Relaxed structures from a DFT study of these cases:
- tricarbonyl(2,3-dimethylbutadiene)ruthenium adsorbed on a full inhibitor layer of 3-hexyne (bound by hexyne → C6H9* + ½ H2; 2.8 per nm²) on bare TiN(100)
- the reaction Ru(dmbd)(CO)3 → Ru(dmbd)(CO)2* + CO* (Ru(dmbd)(CO)3 = tricarbonyl(2,3-dimethylbutadiene)ruthenium) at a full inhibitor layer of 3-hexyne (bound by hexyne → C6H9* + ½ H2; 2.8 per nm²) on bare TiN(100)
- tricarbonyl(2,3-dimethylbutadiene)ruthenium adsorbed on a full inhibitor layer of 3-hexyne (bound by hexyne → C6H9* + ½ H2; 2.8 per nm²), less one molecule per cell, on bare TiN(100)

They can include metastable forms and reference structures, such as a clean host or a free molecule. Learned potentials proposed many of the starting structures, and made any amorphous part.

A slab (C33H46N80O3RuTi80), relaxed in r2SCAN+rVV10 with the first 80 atoms held:
243
Lattice="13.3585 0 0 0 13.3585 0 0 0 27.5" pbc="T T F"
N 0 0 6
N 6.679 0 6
Ti 4.676 0.668 6
Ti 11.355 0.668 6
N 2.672 1.336 6
N 9.351 1.336 6
Ti 0.668 2.004 6
Ti 7.347 2.004 6
N 5.343 2.672 6
N 12.023 2.672 6
Ti 3.34 3.34 6
Ti 10.019 3.34 6
N 1.336 4.008 6
N 8.015 4.008 6
Ti 6.011 4.676 6
Ti 12.691 4.676 6
N 4.008 5.343 6
N 10.687 5.343 6
Ti 2.004 6.011 6
Ti 8.683 6.011 6
N 0 6.679 6
N 6.679 6.679 6
Ti 4.676 7.347 6
Ti 11.355 7.347 6
N 2.672 8.015 6
N 9.351 8.015 6
Ti 0.668 8.683 6
Ti 7.347 8.683 6
N 5.343 9.351 6
N 12.023 9.351 6
Ti 3.34 10.019 6
Ti 10.019 10.019 6
N 1.336 10.687 6
N 8.015 10.687 6
Ti 6.011 11.355 6
Ti 12.691 11.355 6
N 4.008 12.023 6
N 10.687 12.023 6
Ti 2.004 12.691 6
Ti 8.683 12.691 6
Ti 0 0 8.112
Ti 6.679 0 8.112
N 4.676 0.668 8.112
N 11.355 0.668 8.112
Ti 2.672 1.336 8.112
Ti 9.351 1.336 8.112
N 0.668 2.004 8.112
N 7.347 2.004 8.112
Ti 5.343 2.672 8.112
Ti 12.023 2.672 8.112
N 3.34 3.34 8.112
N 10.019 3.34 8.112
Ti 1.336 4.008 8.112
Ti 8.015 4.008 8.112
N 6.011 4.676 8.112
N 12.691 4.676 8.112
Ti 4.008 5.343 8.112
Ti 10.687 5.343 8.112
N 2.004 6.011 8.112
N 8.683 6.011 8.112
Ti 0 6.679 8.112
Ti 6.679 6.679 8.112
N 4.676 7.347 8.112
N 11.355 7.347 8.112
Ti 2.672 8.015 8.112
Ti 9.351 8.015 8.112
N 0.668 8.683 8.112
N 7.347 8.683 8.112
Ti 5.343 9.351 8.112
Ti 12.023 9.351 8.112
N 3.34 10.019 8.112
N 10.019 10.019 8.112
Ti 1.336 10.687 8.112
Ti 8.015 10.687 8.112
N 6.011 11.355 8.112
N 12.691 11.355 8.112
Ti 4.008 12.023 8.112
Ti 10.687 12.023 8.112
N 2.004 12.691 8.112
N 8.683 12.691 8.112
N 6.68 0.001 10.246
N 13.349 0.003 10.239
Ti 4.701 0.656 10.22
Ti 11.334 0.692 10.243
N 2.674 1.338 10.234
Ti 0.646 2.009 10.221
Ti 7.368 1.986 10.225
N 5.351 2.673 10.237
Ti 10.046 3.34 10.247
Ti 3.349 3.355 10.218
N 1.334 4.01 10.237
N 8.018 4.009 10.246
Ti 5.99 4.703 10.222
Ti 12.665 4.67 10.214
N 4.005 5.347 10.242
Ti 2.03 6.008 10.233
Ti 8.69 6.015 10.25
N 0.007 6.678 10.236
Ti 4.691 7.341 10.24
Ti 11.348 7.328 10.23
N 2.675 8.016 10.247
N 9.342 8.015 10.25
Ti 0.664 8.692 10.216
Ti 7.317 8.68 10.242
N 12.012 9.349 10.24
N 5.342 9.354 10.247
Ti 3.366 10.011 10.229
Ti 9.994 10.02 10.238
N 1.342 10.686 10.238
Ti 6.038 11.358 10.237
Ti 12.689 11.357 10.22
N 4.014 12.021 10.241
N 10.678 12.027 10.248
Ti 2 12.687 10.211
Ti 8.661 12.695 10.24
N 9.353 1.337 10.257
N 12.025 2.67 10.251
N 10.682 5.342 10.259
N 6.686 6.678 10.259
N 8.015 10.681 10.258
Ti 2.671 1.333 12.215
Ti 5.344 2.671 12.225
Ti 1.339 4.012 12.223
Ti 8.024 4.024 12.233
Ti 0.002 6.694 12.229
Ti 2.673 8.016 12.241
Ti 9.35 8.004 12.248
Ti 12.025 9.357 12.226
Ti 1.334 10.689 12.23
Ti 4.003 12.028 12.232
Ti 10.686 12.025 12.24
Ti 0.005 13.352 12.227
N 0.69 1.994 12.335
N 7.341 2.037 12.301
N 6.021 4.649 12.308
N 12.723 4.695 12.278
N 4.663 7.368 12.336
N 7.351 8.659 12.324
N 6.003 11.386 12.316
N 8.688 12.671 12.339
Ti 6.672 0.013 12.398
N 4.659 0.673 12.35
N 11.363 0.659 12.377
Ti 9.33 1.333 12.369
Ti 12.041 2.661 12.376
N 3.333 3.323 12.361
N 10.005 3.334 12.365
Ti 3.991 5.325 12.391
Ti 10.719 5.312 12.396
N 1.993 6.017 12.373
N 8.689 6.004 12.381
Ti 6.635 6.662 12.378
N 11.359 7.356 12.365
N 0.665 8.688 12.388
Ti 5.335 9.367 12.397
N 3.323 10.029 12.37
N 10.028 10.014 12.37
Ti 7.997 10.679 12.369
N 12.689 11.356 12.391
N 2.001 12.692 12.366
C 6.673 0.288 14.643
C 4.039 5.315 14.638
C 5.41 9.572 14.632
C 12.444 2.826 14.661
H 13.046 6.239 14.705
H 8.724 8.355 14.748
C 7.838 0.752 14.832
C 9.14 1.142 14.822
C 11.778 3.879 14.818
C 11.179 5.12 14.77
C 5.176 5.841 14.83
C 6.436 6.353 14.825
C 6.585 10.013 14.82
C 7.898 10.359 14.816
H 4.4 1.844 14.873
H 7.569 4.5 14.919
H 11.174 0.456 14.999
H 0.991 2.016 14.98
H 9.357 2.201 14.973
H 11.609 7.239 14.99
H 6.514 7.426 15.015
H 9.929 9.635 15.016
H 9.971 12.517 14.999
H 8.526 5.976 15.118
H 8.128 11.397 15.056
H 4.795 12.727 15.076
H 10.177 5.149 15.195
H 2.018 5.469 15.231
C 12.07 6.275 15.213
C 8.913 9.316 15.248
C 10.183 0.176 15.348
H 13.079 0.882 15.287
H 2.661 3.845 15.268
H 3.98 8.168 15.284
H 3.433 9.822 15.327
C 13.351 1.936 15.429
C 7.573 5.508 15.357
H 12.118 9.795 15.446
C 5.488 0.081 15.533
C 2.908 4.89 15.507
C 4.299 9.185 15.545
O 2.262 12.568 15.491
C 4.76 1.398 15.807
H 11.95 11.567 15.809
C 12.21 10.586 16.185
C 1.708 11.828 16.172
H 5.429 2.12 16.28
H 12.306 6.236 16.283
H 8.857 9.108 16.322
H 10.199 0.136 16.444
H 7.52 5.373 16.443
O 1.4 7.919 16.353
H 3.894 1.243 16.455
H 5.804 12.992 16.482
C 1.194 8.972 16.757
C 0.067 2.27 16.915
H 0.364 3.313 17.045
C 3.185 5.035 17
C 4.66 9.251 17.025
H 11.394 8.198 17.059
H 3.427 6.072 17.24
H 5.523 8.614 17.229
H 12.418 12.913 17.224
H 4.035 4.415 17.292
H 4.918 10.272 17.315
H 0.797 1.636 17.423
H 12.453 2.137 17.393
Ru 0.701 10.72 17.352
C 11.91 10.217 17.547
H 2.32 4.737 17.598
H 3.836 8.913 17.657
C 11.335 8.88 17.904
C 12.835 12.402 18.083
H 10.278 8.993 18.163
C 12.247 11.177 18.545
H 11.835 8.42 18.757
C 1.905 10.731 18.843
H 13.229 13.066 18.844
O 2.599 10.756 19.754
C 12.055 10.915 20.008
H 12.214 9.873 20.278
H 11.032 11.18 20.292
H 12.728 11.535 20.599

A slab (C33H46N80O3RuTi80), relaxed in r2SCAN+rVV10 with the first 80 atoms held:
243
Lattice="13.3585 0 0 0 13.3585 0 0 0 27.5" pbc="T T F"
N 0 0 6
N 6.679 0 6
Ti 4.676 0.668 6
Ti 11.355 0.668 6
N 2.672 1.336 6
N 9.351 1.336 6
Ti 0.668 2.004 6
Ti 7.347 2.004 6
N 5.343 2.672 6
N 12.023 2.672 6
Ti 3.34 3.34 6
Ti 10.019 3.34 6
N 1.336 4.008 6
N 8.015 4.008 6
Ti 6.011 4.676 6
Ti 12.691 4.676 6
N 4.008 5.343 6
N 10.687 5.343 6
Ti 2.004 6.011 6
Ti 8.683 6.011 6
N 0 6.679 6
N 6.679 6.679 6
Ti 4.676 7.347 6
Ti 11.355 7.347 6
N 2.672 8.015 6
N 9.351 8.015 6
Ti 0.668 8.683 6
Ti 7.347 8.683 6
N 5.343 9.351 6
N 12.023 9.351 6
Ti 3.34 10.019 6
Ti 10.019 10.019 6
N 1.336 10.687 6
N 8.015 10.687 6
Ti 6.011 11.355 6
Ti 12.691 11.355 6
N 4.008 12.023 6
N 10.687 12.023 6
Ti 2.004 12.691 6
Ti 8.683 12.691 6
Ti 0 0 8.112
Ti 6.679 0 8.112
N 4.676 0.668 8.112
N 11.355 0.668 8.112
Ti 2.672 1.336 8.112
Ti 9.351 1.336 8.112
N 0.668 2.004 8.112
N 7.347 2.004 8.112
Ti 5.343 2.672 8.112
Ti 12.023 2.672 8.112
N 3.34 3.34 8.112
N 10.019 3.34 8.112
Ti 1.336 4.008 8.112
Ti 8.015 4.008 8.112
N 6.011 4.676 8.112
N 12.691 4.676 8.112
Ti 4.008 5.343 8.112
Ti 10.687 5.343 8.112
N 2.004 6.011 8.112
N 8.683 6.011 8.112
Ti 0 6.679 8.112
Ti 6.679 6.679 8.112
N 4.676 7.347 8.112
N 11.355 7.347 8.112
Ti 2.672 8.015 8.112
Ti 9.351 8.015 8.112
N 0.668 8.683 8.112
N 7.347 8.683 8.112
Ti 5.343 9.351 8.112
Ti 12.023 9.351 8.112
N 3.34 10.019 8.112
N 10.019 10.019 8.112
Ti 1.336 10.687 8.112
Ti 8.015 10.687 8.112
N 6.011 11.355 8.112
N 12.691 11.355 8.112
Ti 4.008 12.023 8.112
Ti 10.687 12.023 8.112
N 2.004 12.691 8.112
N 8.683 12.691 8.112
N 13.352 0.003 10.238
Ti 4.699 0.633 10.229
Ti 11.328 0.7 10.232
N 2.672 1.331 10.237
Ti 0.645 2.016 10.213
Ti 7.366 1.984 10.233
N 5.349 2.666 10.236
N 12.022 2.671 10.243
Ti 10.045 3.338 10.245
Ti 3.352 3.36 10.211
N 1.335 4.012 10.232
N 8.02 4.005 10.244
Ti 5.996 4.7 10.213
Ti 12.665 4.66 10.209
N 4.007 5.348 10.239
Ti 2.027 6.013 10.232
Ti 8.688 6.013 10.247
N 0.009 6.686 10.236
Ti 11.361 7.349 10.232
N 9.345 8.017 10.246
Ti 0.681 8.727 10.232
Ti 7.318 8.685 10.241
N 12.016 9.352 10.225
Ti 10.005 10.023 10.233
Ti 12.717 11.341 10.219
N 10.681 12.03 10.241
Ti 2.001 12.646 10.218
Ti 8.641 12.691 10.235
N 9.349 1.335 10.252
N 10.685 5.348 10.256
N 6.686 6.677 10.259
Ti 4.689 7.346 10.252
N 2.675 8.015 10.256
N 5.335 9.35 10.266
Ti 3.342 10.014 10.269
N 1.345 10.686 10.286
N 8.008 10.681 10.253
Ti 6.008 11.352 10.269
N 4.007 12.014 10.258
N 6.674 13.355 10.254
Ti 13.347 0.017 12.215
Ti 2.671 1.344 12.208
Ti 5.344 2.667 12.221
Ti 1.34 4.011 12.217
Ti 8.028 4.013 12.242
Ti 13.348 6.684 12.226
Ti 9.356 8.012 12.241
Ti 10.674 12.028 12.225
Ti 9.349 1.33 12.35
N 0.684 2.005 12.346
N 7.343 2.037 12.31
N 6.021 4.641 12.279
N 12.718 4.696 12.27
N 4.677 7.348 12.349
N 11.358 7.356 12.346
Ti 2.666 7.985 12.293
N 0.668 8.658 12.32
N 7.361 8.651 12.316
Ti 12.021 9.365 12.274
N 3.359 9.97 12.334
N 10.017 10.023 12.331
N 12.668 11.404 12.302
N 1.97 12.746 12.298
N 8.687 12.671 12.32
N 4.663 0.675 12.358
N 11.362 0.671 12.353
Ti 12.037 2.678 12.403
N 3.334 3.321 12.355
N 10.009 3.339 12.367
Ti 4.002 5.318 12.385
Ti 10.716 5.334 12.352
N 1.993 5.995 12.351
N 8.696 6.009 12.369
Ti 6.66 6.64 12.369
Ti 7.994 10.681 12.359
N 6.001 11.378 12.354
Ti 4.013 12.03 12.352
Ti 6.676 0.03 12.451
Ti 5.347 9.327 12.482
Ti 1.333 10.725 12.65
O 12.077 9.604 14.415
C 2.534 11.266 14.377
O 3.571 11.913 14.464
C 12.288 2.945 14.619
C 4.095 5.267 14.622
H 13.288 6.186 14.594
C 13.16 10.092 14.582
C 6.898 0.347 14.667
H 8.547 5.198 14.693
O 2.389 7.79 14.669
C 5.635 9.429 14.706
H 10.111 12.24 14.73
C 8.121 0.7 14.818
C 9.443 0.944 14.84
H 4.244 1.232 14.823
H 7.213 4.016 14.776
C 5.257 5.732 14.829
C 6.57 6.08 14.814
H 8.96 8.409 14.779
C 6.783 9.988 14.776
C 8.064 10.388 14.822
H 11.421 0.071 14.859
C 11.718 4.061 14.86
C 11.308 5.348 14.905
H 12.008 7.406 14.881
H 9.798 1.964 14.988
H 8.25 11.438 15.043
C 7.575 4.989 15.139
H 2.029 5.162 15.077
C 12.362 6.413 15.147
H 6.833 7.102 15.093
H 10.112 9.724 15.082
H 13.073 1.034 15.217
C 1.989 8.748 15.204
C 10.413 13.19 15.19
H 2.924 3.682 15.342
H 10.324 5.571 15.312
C 9.103 9.383 15.275
H 0.785 2.381 15.417
C 13.094 2.079 15.542
C 2.976 4.772 15.47
C 4.832 1.303 15.742
Ru 1.275 10.419 15.664
H 5.408 12.588 15.682
C 5.893 0.202 15.78
H 5.294 2.295 15.779
H 4.537 7.998 15.831
C 4.921 9.011 15.968
H 4.044 9.652 16.1
H 7.728 4.862 16.217
H 12.674 6.44 16.199
H 1.77 13.238 16.232
H 9.009 9.182 16.348
H 10.449 12.998 16.268
H 4.147 1.22 16.591
C 1.198 12.416 16.652
H 6.399 0.223 16.752
H 0.157 12.646 16.849
C 12.697 2.189 17.009
C 3.1 5.118 16.95
H 3.121 6.202 17.087
H 6.653 8.401 17.123
H 3.871 12.243 17.068
H 11.666 1.858 17.154
C 5.791 9.066 17.22
H 12.759 3.227 17.341
H 4.025 4.711 17.365
H 6.168 10.076 17.395
C 13.232 10.162 17.42
H 12.552 11.002 17.371
H 2.259 4.715 17.521
C 1.914 11.505 17.494
H 13.347 1.583 17.645
H 12.76 9.198 17.572
C 1.21 10.315 17.878
C 3.328 11.787 17.896
H 5.232 8.75 18.105
H 3.871 10.898 18.21
H 2.911 9.066 18.382
H 1.335 8.278 18.516
C 1.87 9.217 18.661
H 3.341 12.499 18.729
H 1.838 9.455 19.728

A slab (C33H46N80O3RuTi80), relaxed in r2SCAN+rVV10 with the first 80 atoms held:
243
Lattice="13.3585 0 0 0 13.3585 0 0 0 27.5" pbc="T T F"
N 0 0 6
N 6.679 0 6
Ti 4.676 0.668 6
Ti 11.355 0.668 6
N 2.672 1.336 6
N 9.351 1.336 6
Ti 0.668 2.004 6
Ti 7.347 2.004 6
N 5.343 2.672 6
N 12.023 2.672 6
Ti 3.34 3.34 6
Ti 10.019 3.34 6
N 1.336 4.008 6
N 8.015 4.008 6
Ti 6.011 4.676 6
Ti 12.691 4.676 6
N 4.008 5.343 6
N 10.687 5.343 6
Ti 2.004 6.011 6
Ti 8.683 6.011 6
N 0 6.679 6
N 6.679 6.679 6
Ti 4.676 7.347 6
Ti 11.355 7.347 6
N 2.672 8.015 6
N 9.351 8.015 6
Ti 0.668 8.683 6
Ti 7.347 8.683 6
N 5.343 9.351 6
N 12.023 9.351 6
Ti 3.34 10.019 6
Ti 10.019 10.019 6
N 1.336 10.687 6
N 8.015 10.687 6
Ti 6.011 11.355 6
Ti 12.691 11.355 6
N 4.008 12.023 6
N 10.687 12.023 6
Ti 2.004 12.691 6
Ti 8.683 12.691 6
Ti 0 0 8.112
Ti 6.679 0 8.112
N 4.676 0.668 8.112
N 11.355 0.668 8.112
Ti 2.672 1.336 8.112
Ti 9.351 1.336 8.112
N 0.668 2.004 8.112
N 7.347 2.004 8.112
Ti 5.343 2.672 8.112
Ti 12.023 2.672 8.112
N 3.34 3.34 8.112
N 10.019 3.34 8.112
Ti 1.336 4.008 8.112
Ti 8.015 4.008 8.112
N 6.011 4.676 8.112
N 12.691 4.676 8.112
Ti 4.008 5.343 8.112
Ti 10.687 5.343 8.112
N 2.004 6.011 8.112
N 8.683 6.011 8.112
Ti 0 6.679 8.112
Ti 6.679 6.679 8.112
N 4.676 7.347 8.112
N 11.355 7.347 8.112
Ti 2.672 8.015 8.112
Ti 9.351 8.015 8.112
N 0.668 8.683 8.112
N 7.347 8.683 8.112
Ti 5.343 9.351 8.112
Ti 12.023 9.351 8.112
N 3.34 10.019 8.112
N 10.019 10.019 8.112
Ti 1.336 10.687 8.112
Ti 8.015 10.687 8.112
N 6.011 11.355 8.112
N 12.691 11.355 8.112
Ti 4.008 12.023 8.112
Ti 10.687 12.023 8.112
N 2.004 12.691 8.112
N 8.683 12.691 8.112
N 6.681 0.001 10.242
N 13.349 0.003 10.226
Ti 4.701 0.653 10.219
N 2.671 1.338 10.245
Ti 0.633 1.983 10.249
Ti 7.361 1.989 10.215
N 5.347 2.674 10.237
Ti 10.048 3.331 10.245
Ti 3.343 3.353 10.217
N 1.332 4.003 10.242
N 8.019 4.009 10.242
Ti 5.99 4.704 10.22
Ti 12.666 4.663 10.221
N 4.005 5.346 10.24
Ti 2.034 6.009 10.223
Ti 8.688 6.017 10.248
N 0.006 6.675 10.235
Ti 4.697 7.34 10.234
Ti 11.348 7.331 10.228
N 2.674 8.018 10.243
N 9.342 8.015 10.249
Ti 0.649 8.696 10.213
Ti 7.316 8.681 10.241
N 5.345 9.354 10.242
N 12.014 9.353 10.236
Ti 3.373 10.011 10.223
Ti 10.013 10.012 10.246
N 1.343 10.687 10.243
Ti 6.042 11.357 10.228
N 4.007 12.023 10.239
Ti 1.97 12.7 10.24
Ti 8.663 12.701 10.239
Ti 11.37 0.686 10.276
N 9.359 1.335 10.257
N 12.027 2.667 10.27
N 10.681 5.34 10.253
N 6.687 6.678 10.257
N 8.022 10.681 10.257
Ti 12.694 11.38 10.251
N 10.681 12.029 10.26
Ti 2.678 1.341 12.227
Ti 5.345 2.673 12.221
Ti 1.339 4.013 12.23
Ti 8.016 4.025 12.224
Ti 0.004 6.687 12.217
Ti 2.677 8.01 12.231
Ti 9.35 8.003 12.248
Ti 1.35 10.675 12.23
Ti 4.007 12.029 12.228
N 7.335 2.038 12.29
N 6.022 4.651 12.309
N 12.717 4.7 12.29
N 11.359 7.342 12.345
N 4.663 7.369 12.329
N 7.352 8.659 12.321
Ti 12.032 9.349 12.285
N 12.678 11.315 12.338
N 6.008 11.385 12.305
Ti 10.672 12.021 12.25
N 8.687 12.674 12.343
Ti 6.671 0.008 12.394
N 4.663 0.676 12.355
N 11.33 0.674 12.369
Ti 9.324 1.341 12.372
N 0.697 2.02 12.358
Ti 12.053 2.676 12.438
N 3.335 3.327 12.356
N 9.999 3.336 12.354
Ti 3.996 5.325 12.378
Ti 10.705 5.314 12.377
N 1.994 6.017 12.37
N 8.681 6.005 12.381
Ti 6.637 6.664 12.385
N 0.684 8.675 12.353
Ti 5.331 9.367 12.4
N 3.33 10.023 12.369
N 10.018 10.013 12.364
Ti 7.999 10.677 12.356
N 2.048 12.678 12.361
Ti 0.015 13.326 12.4
C 0.079 12.9 14.445
O 12.213 9.35 14.517
C 6.653 0.25 14.632
C 4.016 5.28 14.638
C 5.461 9.59 14.606
C 12.35 3.003 14.701
C 7.789 0.785 14.823
C 9.058 1.271 14.804
C 11.612 4.027 14.808
C 10.91 5.189 14.792
C 5.117 5.871 14.811
C 6.368 6.418 14.801
H 8.66 8.335 14.794
C 6.639 10.042 14.8
C 7.943 10.368 14.849
H 11.13 0.676 14.852
H 9.186 2.347 14.939
H 2.015 4.584 14.947
H 7.601 4.627 14.949
H 9.938 9.559 14.934
H 9.857 5.083 15.035
H 12.579 6.576 14.952
H 6.416 7.491 14.991
H 3.574 2.627 15.075
H 10.993 7.326 15.114
H 8.204 11.405 15.057
H 9.989 12.714 15.13
C 10.188 0.413 15.328
H 4.663 0.537 15.275
H 8.423 6.149 15.337
C 8.935 9.297 15.25
H 5.186 12.228 15.275
H 0.746 2.023 15.385
C 7.484 5.608 15.429
C 11.568 6.435 15.355
H 4.047 8.241 15.427
C 2.966 4.661 15.493
H 3.578 9.921 15.498
C 12.318 9.901 15.543
O 0.152 12.498 15.539
C 5.512 13.246 15.523
C 4.435 9.247 15.638
C 13.124 2.312 15.782
C 3.406 3.267 15.946
H 12.633 1.377 16.055
H 8.949 9.133 16.334
H 10.309 0.52 16.411
H 2.762 5.288 16.37
H 11.667 6.375 16.446
H 4.345 3.324 16.501
H 7.313 5.415 16.494
H 2.652 2.799 16.581
H 0.419 4.11 16.814
H 2.179 8.969 16.9
C 13.278 3.165 17.039
Ru 12.556 10.937 17.047
H 2.704 11.025 17.038
C 5.834 13.339 17.011
C 4.977 9.319 17.063
H 0.853 7.834 17.159
H 5.814 8.626 17.173
H 6.141 0.995 17.274
H 5.349 10.323 17.28
C 10.761 11.44 17.35
H 6.657 12.667 17.265
H 12.297 3.399 17.458
C 1.462 8.607 17.632
H 4.969 13.071 17.622
O 9.674 11.535 17.718
H 2.252 12.615 17.664
H 0.5 2.642 17.804
H 4.225 9.061 17.809
C 2.316 11.554 17.907
H 12.186 8.428 18.2
C 0.581 9.689 18.178
H 2.021 8.129 18.443
C 0.982 11.042 18.361
C 12.551 9.407 18.492
H 3.048 11.444 18.713
C 13.352 11.968 18.834
H 0.255 13.02 18.792
H 12.124 9.759 19.426
H 12.7 11.705 19.658

A slab (C33H46N80O3RuTi80), relaxed in r2SCAN+rVV10 with the first 80 atoms held:
243
Lattice="13.3585 0 0 0 13.3585 0 0 0 27.5" pbc="T T F"
N 0 0 6
N 6.679 0 6
Ti 4.676 0.668 6
Ti 11.355 0.668 6
N 2.672 1.336 6
N 9.351 1.336 6
Ti 0.668 2.004 6
Ti 7.347 2.004 6
N 5.343 2.672 6
N 12.023 2.672 6
Ti 3.34 3.34 6
Ti 10.019 3.34 6
N 1.336 4.008 6
N 8.015 4.008 6
Ti 6.011 4.676 6
Ti 12.691 4.676 6
N 4.008 5.343 6
N 10.687 5.343 6
Ti 2.004 6.011 6
Ti 8.683 6.011 6
N 0 6.679 6
N 6.679 6.679 6
Ti 4.676 7.347 6
Ti 11.355 7.347 6
N 2.672 8.015 6
N 9.351 8.015 6
Ti 0.668 8.683 6
Ti 7.347 8.683 6
N 5.343 9.351 6
N 12.023 9.351 6
Ti 3.34 10.019 6
Ti 10.019 10.019 6
N 1.336 10.687 6
N 8.015 10.687 6
Ti 6.011 11.355 6
Ti 12.691 11.355 6
N 4.008 12.023 6
N 10.687 12.023 6
Ti 2.004 12.691 6
Ti 8.683 12.691 6
Ti 0 0 8.112
Ti 6.679 0 8.112
N 4.676 0.668 8.112
N 11.355 0.668 8.112
Ti 2.672 1.336 8.112
Ti 9.351 1.336 8.112
N 0.668 2.004 8.112
N 7.347 2.004 8.112
Ti 5.343 2.672 8.112
Ti 12.023 2.672 8.112
N 3.34 3.34 8.112
N 10.019 3.34 8.112
Ti 1.336 4.008 8.112
Ti 8.015 4.008 8.112
N 6.011 4.676 8.112
N 12.691 4.676 8.112
Ti 4.008 5.343 8.112
Ti 10.687 5.343 8.112
N 2.004 6.011 8.112
N 8.683 6.011 8.112
Ti 0 6.679 8.112
Ti 6.679 6.679 8.112
N 4.676 7.347 8.112
N 11.355 7.347 8.112
Ti 2.672 8.015 8.112
Ti 9.351 8.015 8.112
N 0.668 8.683 8.112
N 7.347 8.683 8.112
Ti 5.343 9.351 8.112
Ti 12.023 9.351 8.112
N 3.34 10.019 8.112
N 10.019 10.019 8.112
Ti 1.336 10.687 8.112
Ti 8.015 10.687 8.112
N 6.011 11.355 8.112
N 12.691 11.355 8.112
Ti 4.008 12.023 8.112
Ti 10.687 12.023 8.112
N 2.004 12.691 8.112
N 8.683 12.691 8.112
N 6.676 0 10.243
N 13.35 0.003 10.244
Ti 4.699 0.657 10.219
Ti 11.331 0.692 10.241
N 2.673 1.335 10.236
Ti 0.648 2.01 10.218
Ti 7.371 1.986 10.226
N 5.351 2.674 10.237
N 12.024 2.667 10.25
Ti 10.045 3.34 10.244
Ti 3.35 3.363 10.213
N 1.333 4.011 10.236
N 8.017 4.008 10.245
Ti 5.991 4.703 10.221
Ti 12.661 4.665 10.214
N 4.005 5.352 10.242
Ti 2.027 6.01 10.231
Ti 8.69 6.013 10.249
N 0.007 6.683 10.241
Ti 4.692 7.346 10.24
Ti 11.349 7.324 10.229
N 9.346 8.013 10.249
Ti 0.675 8.721 10.232
Ti 7.325 8.675 10.236
N 12.014 9.349 10.246
N 5.339 9.355 10.246
Ti 9.996 10.022 10.235
N 1.344 10.686 10.213
Ti 12.717 11.349 10.245
Ti 6.035 11.352 10.236
N 4.013 12.021 10.248
N 10.684 12.026 10.246
Ti 1.992 12.658 10.239
Ti 8.656 12.697 10.231
N 9.352 1.336 10.257
N 10.682 5.34 10.258
N 6.685 6.677 10.257
N 2.675 8.018 10.253
Ti 3.339 10.02 10.253
N 8.015 10.68 10.256
Ti 13.357 0.009 12.233
Ti 2.672 1.338 12.213
Ti 5.344 2.673 12.222
Ti 1.337 4.014 12.221
Ti 8.022 4.021 12.232
Ti 0.002 6.695 12.231
Ti 2.674 8.012 12.25
Ti 9.352 7.999 12.247
Ti 12.016 9.349 12.232
Ti 4.014 12.032 12.24
Ti 10.687 12.027 12.238
N 0.689 2.001 12.334
N 7.338 2.034 12.312
N 6.021 4.65 12.306
N 12.72 4.693 12.287
N 4.666 7.369 12.335
N 7.357 8.658 12.318
Ti 1.329 10.697 12.347
N 6.007 11.38 12.321
N 8.686 12.669 12.323
Ti 6.674 0.012 12.381
N 4.662 0.679 12.354
N 11.359 0.662 12.374
Ti 9.325 1.329 12.381
Ti 12.035 2.666 12.373
N 3.334 3.328 12.359
N 10 3.329 12.358
Ti 3.997 5.328 12.384
Ti 10.717 5.308 12.404
N 1.993 6.017 12.369
N 8.689 6.002 12.381
Ti 6.639 6.663 12.374
N 11.359 7.351 12.371
N 0.657 8.665 12.355
Ti 5.339 9.37 12.396
N 3.351 10.019 12.369
N 10.026 10.012 12.363
Ti 8.004 10.674 12.356
N 12.655 11.366 12.369
N 2.015 12.728 12.367
C 1.168 10.97 14.462
C 6.632 0.197 14.647
C 4.033 5.341 14.639
C 5.489 9.542 14.635
C 12.406 2.77 14.666
C 7.796 0.651 14.833
C 9.109 1.034 14.8
C 11.727 3.812 14.815
C 11.071 5.028 14.767
C 5.172 5.862 14.824
C 6.439 6.357 14.808
H 8.85 8.352 14.795
C 6.669 9.97 14.846
H 10.012 12.419 14.792
H 7.575 4.503 14.898
H 12.863 6.243 14.885
C 7.971 10.336 14.858
H 13.079 0.774 15.007
H 9.326 2.078 15.04
H 1.983 4.819 14.959
H 6.538 7.429 14.982
H 10.03 9.668 14.984
H 4.986 12.278 15.013
H 11.149 0.389 15.055
H 0.936 2.004 15.139
H 10.045 4.97 15.125
H 8.518 5.982 15.147
H 11.369 7.163 15.081
H 3.946 8.191 15.11
H 8.181 11.382 15.077
H 3.418 2.762 15.231
C 10.148 0.035 15.281
H 4.682 0.613 15.325
C 11.855 6.214 15.313
C 9.032 9.33 15.266
C 13.249 1.79 15.391
C 7.563 5.504 15.352
C 5.434 13.182 15.447
C 2.93 4.85 15.515
O 1.095 8.054 15.5
C 4.378 9.108 15.526
H 3.573 9.852 15.486
O 0.989 11.28 15.548
C 3.249 3.457 16.059
H 2.765 5.551 16.343
H 9.031 9.147 16.346
H 7.486 5.348 16.435
H 11.99 6.162 16.402
H 10.084 13.205 16.359
C 1.506 8.223 16.568
H 2.432 3.07 16.671
H 4.161 3.477 16.661
C 13.062 1.804 16.905
C 5.714 12.941 16.927
H 5.701 8.25 17.016
C 4.789 8.851 16.97
H 6.425 12.121 17.047
H 12.031 1.564 17.168
H 13.286 2.796 17.303
H 6.144 0.473 17.387
H 0.361 1.076 17.386
H 4.047 8.179 17.484
H 4.944 9.766 17.538
H 4.796 12.684 17.461
H 0.533 5.413 17.843
Ru 2.256 8.481 18.264
H 2.06 4.711 18.393
C 2.028 10.357 18.371
O 1.795 11.469 18.549
H 3.997 5.478 18.647
C 1.202 5.305 18.7
H 13.04 7.563 18.78
C 1.578 6.644 19.258
C 0.609 7.728 19.32
H 0.662 4.734 19.462
C 4.035 6.032 19.586
H 4.97 6.591 19.618
C 2.866 6.96 19.765
H 0.462 8.264 20.254
C 3.068 8.271 20.307
H 4.061 5.304 20.402
H 4.091 8.551 20.535
H 2.33 8.705 20.971
